Relaxed structures from a DFT study of randomly placed interstitial H atoms in Al3Sc (Pm-3m); 2.9 per 100 lattice sites, begun on the site that a learned potential chose

They can include metastable forms, forms that only their symmetry keeps from distorting, and reference structures, such as a clean host or a free molecule. Many lattices were held, and may come from another functional. Learned potentials proposed many of the starting structures, and made any amorphous part.

A periodic cell (156 Al, 6 H and 52 Sc atoms), relaxed in PBEsol with the lattice free:
214
Lattice="-0.005 8.1661 -12.2518 -0.0078 12.2504 8.1687 16.293 -0.0104 -0.0002" pbc="T T T"
Sc 4.062 8.173 -12.23
Al 14.247 8.134 -10.219
Al 2.026 8.167 -10.202
Al 6.105 8.169 -10.204
Al 10.163 8.198 -10.209
Al -0.005 10.202 -10.209
Al 4.061 10.208 -10.199
Al 8.137 10.21 -10.212
Al 12.244 10.187 -10.214
Al 2.031 6.126 -8.169
Al 6.11 6.134 -8.168
Al 10.154 6.124 -8.152
Al 14.241 6.101 -8.18
Sc 16.281 8.143 -8.173
Sc 4.068 8.167 -8.165
Sc 8.137 8.174 -8.164
Sc 12.213 8.158 -8.17
Al 2.026 10.2 -8.163
Al 6.102 10.212 -8.168
Al 10.186 10.207 -8.156
Al 14.261 10.192 -8.175
Sc -0.009 12.244 -8.165
Sc 4.063 12.244 -8.162
Sc 12.238 12.235 -8.165
Sc 8.158 12.272 -8.182
Al 2.023 14.278 -8.168
Al 6.098 14.292 -8.157
Al 14.253 14.279 -8.165
Al 10.223 14.341 -8.054
Al 6.13 4.109 -6.122
Al 0.006 6.109 -6.135
Al 4.071 6.131 -6.125
Al 8.146 6.13 -6.122
Al 12.192 6.11 -6.148
Al 2.03 8.158 -6.127
Al 6.106 8.174 -6.123
Al 10.176 8.167 -6.132
Al 14.251 8.151 -6.136
Al 4.063 10.205 -6.126
Al 8.134 10.219 -6.129
Al 12.238 10.203 -6.145
Al 16.283 10.187 -6.128
Al 2.025 12.243 -6.122
Al 14.256 12.234 -6.125
Al 6.098 12.254 -6.129
Al 10.185 12.272 -6.139
Al 4.061 14.283 -6.121
Al 8.129 14.309 -6.125
Al 12.238 14.292 -6.107
Al 16.28 14.268 -6.126
Al 2.009 16.296 -6.121
Al 14.253 16.322 -6.125
Al 6.088 16.354 -6.129
Al 10.174 16.363 -6.106
Al 14.217 6.059 -4.209
Al 10.212 10.257 -4.204
Al 14.289 18.414 -4.203
Sc 0.019 4.055 -4.104
Sc 4.081 4.077 -4.088
Sc 8.155 4.088 -4.081
Sc 12.223 4.076 -4.096
Al 2.037 6.113 -4.093
Al 6.107 6.129 -4.076
Al 10.183 6.119 -4.089
Sc 16.27 8.131 -4.067
Sc 4.068 8.167 -4.083
Sc 8.158 8.189 -4.064
Sc 12.215 8.157 -4.103
Al 2.029 10.199 -4.082
Al 6.099 10.219 -4.087
Al 14.246 10.196 -4.087
Sc 4.063 12.248 -4.082
Sc 12.209 12.241 -4.088
Sc 16.284 12.227 -4.083
Sc 8.128 12.273 -4.092
Al 2.028 14.282 -4.074
Al 6.092 14.3 -4.086
Al 10.173 14.299 -4.088
Al 14.253 14.277 -4.085
Sc -0.003 16.322 -4.091
Sc 4.06 16.333 -4.084
Sc 8.127 16.341 -4.087
Sc 12.231 16.349 -4.06
Al 2.008 18.376 -4.059
Al 6.091 18.386 -4.095
Al 10.168 18.385 -4.083
H 15.17 7.022 -2.959
H 9.263 9.287 -2.955
H 13.335 17.452 -2.956
Al 12.225 2.042 -2.055
Al 14.274 4.083 -2.059
Al 10.159 12.234 -2.054
Al -0.01 14.264 -2.058
Al 2.027 16.352 -2.057
Al 0.007 2.037 -2.048
Al 4.077 2.04 -2.032
Al 8.177 2.058 -2.044
Al 2.057 4.054 -2.044
Al 6.107 4.074 -2.045
Al 10.194 4.096 -2.047
Al 0.116 6.069 -1.999
Al 4.057 6.119 -2.044
Al 8.138 6.121 -2.04
Al 12.263 6.104 -2.05
Al 10.219 8.038 -1.992
Al 2.031 8.164 -2.038
Al 6.095 8.166 -2.035
Al 14.208 8.266 -1.993
Al 4.068 10.208 -2.039
Al 12.168 10.205 -2.048
Al 16.285 10.19 -2.038
Al 8.019 10.256 -1.997
Al 2.024 12.238 -2.042
Al 14.238 12.227 -2.042
Al 6.079 12.278 -2.039
Al 4.062 14.299 -2.042
Al 8.132 14.299 -2.046
Al 12.199 14.278 -2.038
Al 14.286 16.206 -1.994
Al 6.099 16.342 -2.044
Al 10.165 16.33 -2.039
Al 4.065 18.381 -2.039
Al 8.137 18.38 -2.041
Al 12.089 18.416 -1.999
Al 16.257 18.355 -2.047
Al 1.987 14.334 -0.116
Sc 8.145 0.008 -0.001
Sc 12.219 0.008 -0.01
Al 2.037 2.04 0.004
Al 10.188 2.029 -0.028
Al 14.264 2.037 -0.006
Al 6.109 2.057 0.029
Sc 0.007 4.078 -0.004
Sc 4.076 4.078 0.002
Sc 8.14 4.081 -0.014
Sc 12.232 4.071 -0.005
Al 2.048 6.116 0.027
Al 6.083 6.12 -0.026
Al 10.179 6.092 0.043
Al 14.265 6.116 -0.017
Sc 8.129 8.15 0.013
Sc 12.209 8.147 0.005
Sc 0.001 8.17 0.018
Sc 4.056 8.166 0.001
Al 2.023 10.203 0
Al 6.083 10.21 0.032
Al 10.165 10.191 -0.019
Al 14.235 10.206 0.025
Sc 12.196 12.236 -0.007
Sc 16.272 12.218 -0.002
Sc 4.04 12.266 0.024
Sc 8.133 12.251 -0.004
Al 6.1 14.301 -0.002
Al 10.165 14.283 -0.002
Al 14.241 14.254 0.017
Sc -0.006 16.32 -0.006
Sc 8.134 16.332 -0.001
Sc 12.194 16.316 0.01
Sc 4.074 16.355 -0.001
H 2.94 13.37 1.133
Al 10.234 3.957 1.997
Al 2.034 4.072 2.047
Al 6.103 4.084 2.043
Al 14.264 4.074 2.038
Al -0.003 6.116 2.046
Al 4.073 6.116 2.044
Al 12.206 6.106 2.05
Al 8.027 6.162 2.002
Al 14.245 8.147 2.049
Al 6.081 8.159 2.027
Al 8.163 10.206 2.024
Al 12.206 10.195 2.043
Al 10.175 12.246 2.034
Al 14.241 12.235 2.045
Al 6.111 12.253 2.047
Al 0.013 14.272 2.03
Al 8.132 14.295 2.041
Al 12.206 14.275 2.039
Al 2.043 16.312 2.031
Al 10.166 16.323 2.041
Al 14.249 16.292 2.02
Al 10.171 8.14 2.053
Al 2.028 8.168 2.051
Al 4.057 10.197 2.052
Al 16.26 10.176 2.052
Al 1.987 12.122 2.092
Al 4.191 14.336 2.09
H 9.274 5.202 2.962
Al 6.147 10.166 3.972
Sc 4.061 8.147 4.085
Sc 16.284 8.143 4.087
Sc 8.13 8.187 4.087
Sc 12.217 8.159 4.09
Al 2.027 10.18 4.107
Al 10.182 10.205 4.084
Al 14.251 10.2 4.093
Sc 0.002 12.247 4.077
Sc 4.096 12.221 4.124
Sc 12.211 12.245 4.08
Sc 8.16 12.25 4.076
Al 2.047 14.274 4.069
Al 6.13 14.295 4.102
Al 10.181 14.291 4.081
Al 14.252 14.279 4.072
H 5.196 11.115 5.233
Al 0.021 10.207 6.111
Al 8.122 10.222 6.125
Al 12.212 10.211 6.124
Al 10.181 12.245 6.122
Al 2.029 12.254 6.137
Al 14.253 12.268 6.103
Al 3.947 10.157 6.183
Al 6.156 12.37 6.181
Sc 16.283 12.241 8.163

A periodic cell (156 Al, 6 H and 52 Sc atoms), relaxed in PBEsol with the lattice free:
214
Lattice="-12.2424 -8.1597 -4.0974 -8.1566 4.0966 12.2434 -4.096 12.2443 -8.1589" pbc="T T T"
Sc -16.308 4.066 -12.231
Al -14.286 4.079 -10.203
Al -12.25 6.121 -10.207
Al -14.292 -2.024 -8.173
Al -14.297 2.052 -8.164
Sc -16.333 4.085 -8.171
Sc -12.26 4.087 -8.169
Al -14.289 6.127 -8.162
Al -10.221 6.126 -8.167
Sc -12.253 8.176 -8.17
Sc -8.181 8.154 -8.159
Al -6.128 10.168 -8.111
Al -8.294 2.102 -6.172
Al -12.248 -2.023 -6.128
Al -14.289 0.014 -6.127
Al -10.21 0.029 -6.116
Al -16.331 2.049 -6.129
Al -12.251 2.057 -6.123
Al -18.37 4.088 -6.13
Al -14.296 4.092 -6.125
Al -10.238 4.117 -6.127
Al -16.333 6.123 -6.127
Al -12.263 6.137 -6.127
Al -8.181 6.131 -6.125
Al -14.3 8.189 -6.133
Al -10.218 8.174 -6.128
Al -6.134 8.155 -6.114
Al -8.169 10.209 -6.13
Al -4.09 10.197 -6.109
Al -6.12 12.243 -6.118
Sc -12.233 -4.07 -4.091
Al -14.278 -2.024 -4.091
Al -10.192 -2.027 -4.092
Sc -16.32 0.012 -4.091
Sc -12.245 0.011 -4.086
Sc -8.143 0.029 -4.102
Al -18.369 2.049 -4.09
Al -14.288 2.051 -4.084
Al -10.213 2.062 -4.078
Sc -16.33 4.088 -4.084
Sc -12.255 4.093 -4.081
Sc -8.189 4.118 -4.078
Sc -4.092 4.09 -4.085
Al -18.377 6.125 -4.086
Al -14.298 6.134 -4.086
Al -10.225 6.144 -4.082
Al -6.133 6.137 -4.079
Sc -16.338 8.169 -4.09
Sc -12.259 8.184 -4.094
Sc -8.173 8.172 -4.085
Sc -4.089 8.165 -4.075
Al -10.205 10.213 -4.091
Al -6.127 10.202 -4.078
Sc -8.153 12.245 -4.087
Al -6.115 2.11 -4.002
Al -10.189 -4.092 -2.066
Al -16.318 -2.023 -2.052
Al -8.129 -2.034 -2.069
Al -18.365 0.015 -2.059
Al -10.19 0.018 -2.051
Al -6.112 0.013 -2.054
Al -4.158 2.112 -2.067
Al -20.415 6.128 -2.055
Al -12.212 -6.118 -2.034
Al -14.273 -4.048 -2.038
Al -12.237 -2.033 -2.05
Al -14.281 0.009 -2.043
Al -16.329 2.048 -2.044
Al -12.247 2.05 -2.042
Al -8.163 2.066 -2.048
Al -18.373 4.089 -2.049
Al -14.293 4.091 -2.041
Al -10.217 4.101 -2.042
Al -6.138 4.141 -2.03
Al -2.036 4.07 -2.04
Al -16.338 6.128 -2.046
Al -12.259 6.136 -2.046
Al -8.179 6.146 -2.039
Al -4.081 6.137 -2.038
Al -18.378 8.164 -2.049
Al -14.298 8.171 -2.049
Al -10.216 8.183 -2.043
Al -6.125 8.17 -2.037
Al -16.337 10.203 -2.048
Al -12.256 10.208 -2.044
Al -8.147 10.19 -2.038
Al -10.169 12.13 -1.996
H -2.857 1.078 -1.214
Al -10.146 -2.069 -0.126
Al -14.276 -6.118 -0.022
Sc -16.323 -4.08 -0.02
Sc -12.238 -4.087 -0.011
Al -14.28 -2.037 -0.01
Al -6.109 -2.032 -0.007
Sc -16.328 0.002 -0.005
Sc -12.218 -0.008 0.009
Sc -8.134 0.024 -0.018
Sc -4.034 0.027 -0.047
Al -18.378 2.043 0.001
Al -14.286 2.046 -0.002
Al -10.197 2.054 -0.01
Al -6.107 2.065 -0.006
Sc -20.416 4.093 -0.014
Sc -16.337 4.084 -0.002
Sc -12.249 4.09 -0.005
Sc -8.169 4.099 -0.005
Sc -4.068 4.112 0
Al -22.446 6.129 -0.01
Al -18.374 6.131 -0.009
Al -14.298 6.13 -0.004
Al -10.217 6.136 -0.005
Al -6.123 6.144 0.001
Sc -20.416 8.171 -0.011
Sc -16.334 8.172 -0.009
Sc -12.26 8.172 -0.003
Sc -8.168 8.167 0.004
Al -18.377 10.209 -0.01
Al -14.298 10.207 -0.005
Al -10.211 10.19 0.023
Sc -12.258 12.235 0.013
Sc -8.174 12.247 0.001
Al -10.23 14.289 -0.014
Al -1.982 2.097 0.101
H -11.113 -1.118 1.119
Al -14.299 -4.107 2.032
Al -16.297 -2.058 2.027
Al -8.167 -2.017 2.024
Al -18.32 -0.111 1.982
Al -14.28 0.005 2.031
Al -6.096 0.013 2.023
Al -16.346 2.04 2.031
Al -12.246 2.049 2.035
Al -20.532 2.104 1.976
Al -8.137 2.077 2.031
Al -4.053 2.053 2.018
Al -22.47 4.122 2.026
Al -18.383 4.079 2.031
Al -14.293 4.093 2.026
Al -10.209 4.092 2.033
Al -6.116 4.116 2.016
Al -20.416 6.141 2.027
Al -16.337 6.134 2.026
Al -12.258 6.132 2.034
Al -8.174 6.136 2.029
Al -18.376 8.18 2.03
Al -14.3 8.17 2.035
Al -10.22 8.166 2.036
Al -16.336 10.213 2.035
Al -12.266 10.206 2.04
Al -8.167 10.21 2.039
Al -18.377 12.244 2.038
Al -10.206 12.243 2.042
Al -14.3 12.266 2.044
Al -12.359 -2.08 2.077
Al -10.149 0.129 2.079
Al -12.205 14.261 2.052
H -19.276 1.153 2.928
Sc -20.382 0.05 4.046
Al -14.282 2.035 4.043
Al -6.073 2.096 3.959
Al -18.39 6.148 4.048
Sc -16.337 -4.083 4.067
Al -18.361 -2.03 4.07
Al -14.297 -2.046 4.097
Al -10.202 -2.021 4.054
Sc -16.308 0.003 4.074
Sc -12.243 0.007 4.085
Sc -8.134 0.033 4.086
Al -10.197 2.074 4.091
Sc -20.416 4.117 4.078
Sc -16.338 4.089 4.055
Sc -12.252 4.092 4.073
Sc -8.171 4.12 4.071
Al -14.306 6.133 4.082
Al -10.222 6.14 4.082
Al -6.118 6.115 4.056
Sc -16.34 8.18 4.075
Sc -12.264 8.174 4.075
Sc -8.173 8.164 4.063
Al -14.298 10.215 4.081
Al -10.229 10.214 4.054
Sc -12.254 12.249 4.082
Al -18.323 2.105 4.187
H -7.027 1.13 5.201
Al -18.358 -4.071 6.112
Al -16.332 -2.035 6.113
Al -18.338 0.035 6.115
Al -14.277 0.013 6.115
Al -10.192 -0.007 6.114
Al -12.217 2.031 6.109
Al -4.102 2.036 6.115
Al -16.302 2.058 6.122
Al -14.242 3.972 6.061
Al -10.224 4.121 6.116
Al -6.138 4.084 6.12
Al -12.296 6.14 6.104
Al -8.169 6.138 6.119
Al -14.305 8.176 6.122
Al -10.217 8.198 6.096
Al -12.245 10.221 6.119
Al -20.293 -1.973 6.155
Al -8.267 2.104 6.164
H -15.209 5.218 7.003
Sc -16.306 0.014 8.149
Sc -12.243 -0.001 8.149
Al -10.221 2.015 8.135
Sc -12.251 4.083 8.144
Al -10.246 6.198 8.057
Al -18.335 -2.024 8.174
Al -14.274 2.049 8.154
Sc -8.205 4.115 8.202
H -9.365 5.181 9.369
Al -12.284 2.019 10.193
Al -10.188 3.767 10.208

A periodic cell (156 Al, 6 H and 52 Sc atoms), relaxed in PBEsol with the lattice free:
214
Lattice="-4.0785 12.2372 0.0015 0.0012 -0.0015 -16.3223 -16.3357 -4.0862 0.0008" pbc="T T T"
Al -14.29 -2.047 -16.316
Sc -16.324 -0.012 -16.302
Sc -12.251 -0.003 -16.313
Sc -8.167 -0.002 -16.302
Sc -4.08 0.014 -16.307
Al -14.273 2.038 -16.292
Al -10.214 2.042 -16.302
Al -6.132 2.042 -16.317
Al -2.038 2.026 -16.286
Sc -12.247 4.08 -16.309
Sc -8.171 4.08 -16.307
Sc -4.086 4.072 -16.31
Al -14.299 6.11 -16.307
Al -10.21 6.112 -16.314
Al -6.128 6.121 -16.313
Sc -12.262 8.143 -16.311
Al -10.247 10.239 -16.193
Al -16.332 -2.05 -14.275
Al -12.253 -2.045 -14.281
Al -8.193 -2.036 -14.263
Al -14.289 -0.01 -14.272
Al -10.213 -0.002 -14.273
Al -6.128 0.027 -14.256
Al -2.037 -0.006 -14.275
Al -16.337 2.032 -14.28
Al -12.251 2.036 -14.27
Al -8.171 2.04 -14.268
Al -4.085 2.043 -14.27
Al -18.384 4.067 -14.289
Al -14.298 4.072 -14.279
Al -10.208 4.08 -14.27
Al -6.129 4.078 -14.275
Al -2.041 4.084 -14.275
Al -16.362 6.114 -14.299
Al -12.245 6.117 -14.276
Al -8.168 6.118 -14.278
Al -4.086 6.12 -14.286
Al -18.373 8.154 -14.283
Al -14.299 8.175 -14.295
Al -10.207 8.153 -14.278
Al -6.121 8.164 -14.283
Al -8.156 10.203 -14.274
Al -4.079 10.196 -14.283
Al -14.337 6.158 -12.361
Sc -16.354 4.062 -12.251
Al -14.292 -2.044 -12.244
Al -10.214 -2.042 -12.236
Sc -16.336 -0.006 -12.245
Sc -12.249 -0.007 -12.237
Sc -8.169 -0.002 -12.231
Sc -4.081 -0.001 -12.24
Sc 0.001 0 -12.248
Al -14.297 2.029 -12.246
Al -10.205 2.034 -12.231
Al -6.126 2.041 -12.229
Al -2.042 2.042 -12.243
Sc -12.261 4.09 -12.223
Sc -8.167 4.078 -12.236
Sc -4.088 4.082 -12.241
Al -18.38 6.111 -12.247
Al -10.199 6.118 -12.241
Al -6.124 6.118 -12.241
Al -2.047 6.114 -12.246
Sc -16.33 8.151 -12.245
Sc -12.24 8.168 -12.248
Sc -8.161 8.157 -12.246
Sc -4.081 8.156 -12.247
Al -10.202 10.201 -12.248
Al -6.118 10.195 -12.245
H -13.37 5.194 -11.121
Al -16.334 -2.045 -10.215
Al -12.25 -2.048 -10.209
Al -14.291 -0.002 -10.204
Al -10.205 -0.011 -10.199
Al -6.126 -0.004 -10.203
Al -2.037 0.002 -10.213
Al -16.36 2.012 -10.206
Al -12.236 2.026 -10.198
Al -8.162 2.029 -10.195
Al -4.086 2.04 -10.205
Al -14.328 3.949 -10.167
Al -18.383 4.073 -10.209
Al -10.196 4.066 -10.191
Al -6.122 4.076 -10.197
Al -2.044 4.078 -10.204
Al -16.315 6.102 -10.225
Al -8.165 6.113 -10.2
Al -4.082 6.119 -10.202
Al -12.122 6.151 -10.156
Al -14.277 8.132 -10.215
Al -18.375 8.153 -10.217
Al -10.181 8.169 -10.205
Al -6.121 8.155 -10.208
Al -12.247 10.19 -10.199
Al -8.154 10.194 -10.209
Al -4.084 10.199 -10.212
Al -14.307 -2.044 -8.192
Sc -16.337 -0.004 -8.162
Sc -12.24 -0.018 -8.162
Sc -8.17 -0.022 -8.154
Sc -4.075 -0.007 -8.182
Sc -0.002 0.01 -8.174
Al -14.271 2.007 -8.162
Al -10.196 2.019 -8.155
Al -2.024 2.045 -8.191
Sc -16.325 4.075 -8.186
Sc -8.153 4.061 -8.155
Sc -4.073 4.081 -8.155
Al -18.377 6.13 -8.197
Al -14.272 6.082 -8.209
Al -6.119 6.113 -8.168
Sc -16.331 8.137 -8.192
Sc -12.24 8.137 -8.164
Sc -8.152 8.156 -8.163
Sc -4.082 8.168 -8.17
Al -10.204 10.173 -8.183
Al -6.119 10.2 -8.172
Al -10.211 -2.064 -8.147
Al -18.375 2.044 -8.138
Al -6.116 2.023 -8.142
Sc -12.231 4.051 -8.147
Al -10.176 6.108 -8.139
Al -12.359 -2.009 -6.168
Al -6.177 -0.128 -6.162
Al -16.214 1.992 -6.163
Al -3.966 2.088 -6.174
Al -18.433 4.203 -6.171
Al -14.24 8.024 -6.173
Al -16.338 -2.043 -6.129
Al -14.289 -0.012 -6.122
Al -10.214 -0.032 -6.109
Al -2.041 0.007 -6.136
Al -12.247 2.023 -6.118
Al -8.147 2.013 -6.11
Al -14.281 4.08 -6.131
Al -10.191 4.054 -6.116
Al -6.119 4.054 -6.118
Al -2.026 4.124 -6.112
Al -16.331 6.116 -6.145
Al -12.217 6.088 -6.122
Al -8.151 6.107 -6.125
Al -4.089 6.136 -6.13
Al -18.376 8.147 -6.135
Al -10.197 8.156 -6.127
Al -6.121 8.161 -6.132
Al -12.286 10.159 -6.109
Al -8.16 10.196 -6.134
Al -4.102 10.224 -6.134
H -5.214 1.123 -5.216
H -17.423 2.98 -5.216
H -15.2 9.266 -5.204
Sc -16.331 -4.072 -4.083
Al -14.288 -2.043 -4.073
Sc -16.338 -0.008 -4.053
Sc -12.255 0.009 -4.066
Sc -8.182 -0.024 -4.055
Sc -4.101 0.021 -4.106
Al -14.288 2.039 -4.076
Al -10.206 2.033 -4.072
Al -2.046 2.047 -4.082
Sc -16.337 4.084 -4.105
Sc -12.247 4.063 -4.082
Sc -8.157 4.069 -4.075
Sc -4.106 4.082 -4.07
Al -18.382 6.123 -4.083
Al -14.277 6.112 -4.085
Al -10.196 6.089 -4.101
Al -6.127 6.12 -4.078
Al -2.162 6.131 -4.072
Sc -12.225 8.136 -4.07
Sc -16.314 8.167 -4.102
Sc -8.153 8.151 -4.1
Sc -4.11 8.18 -4.079
Al -10.199 10.183 -4.058
Al -6.116 10.218 -4.108
Al -10.165 -2.011 -3.952
Al -6.18 2.068 -3.96
H -17.423 1.097 -2.938
Al -10.243 8.032 -2.078
Al -8.052 10.25 -2.084
Al -16.325 -2.046 -2.024
Al -12.258 -2.041 -2.033
Al -14.287 -0.003 -2.023
Al -10.211 0.017 -2.009
Al -6.127 -0.027 -2.023
Al -2.03 0.037 -2.04
Al -12.255 2.042 -2.025
Al -8.192 2.037 -2.01
Al -4.109 2.029 -2.029
Al -16.213 2.083 -1.992
Al -2.094 3.958 -1.984
Al -18.378 4.065 -2.049
Al -14.275 4.093 -2.033
Al -10.207 4.083 -2.034
Al -6.134 4.099 -2.01
Al -16.334 6.117 -2.041
Al -12.265 6.092 -2.037
Al -8.162 6.113 -2.039
Al -4.09 6.114 -2.024
Al -14.286 8.146 -2.037
Al -18.37 8.156 -2.039
Al -6.13 8.162 -2.04
Al -12.207 10.181 -2.006
Al -4.091 10.212 -2.044
H -9.289 9.281 -1.122
Al -10.213 -2.039 -0.006
Sc 0.001 0.002 0
Sc -16.335 4.073 -0.003
Al -18.377 6.115 -0.006
Al -2.04 6.112 -0.024
Sc -16.335 8.154 -0.007
Sc -8.185 8.178 -0.014
Sc -4.081 8.163 -0.011
Al -6.121 10.208 0.003
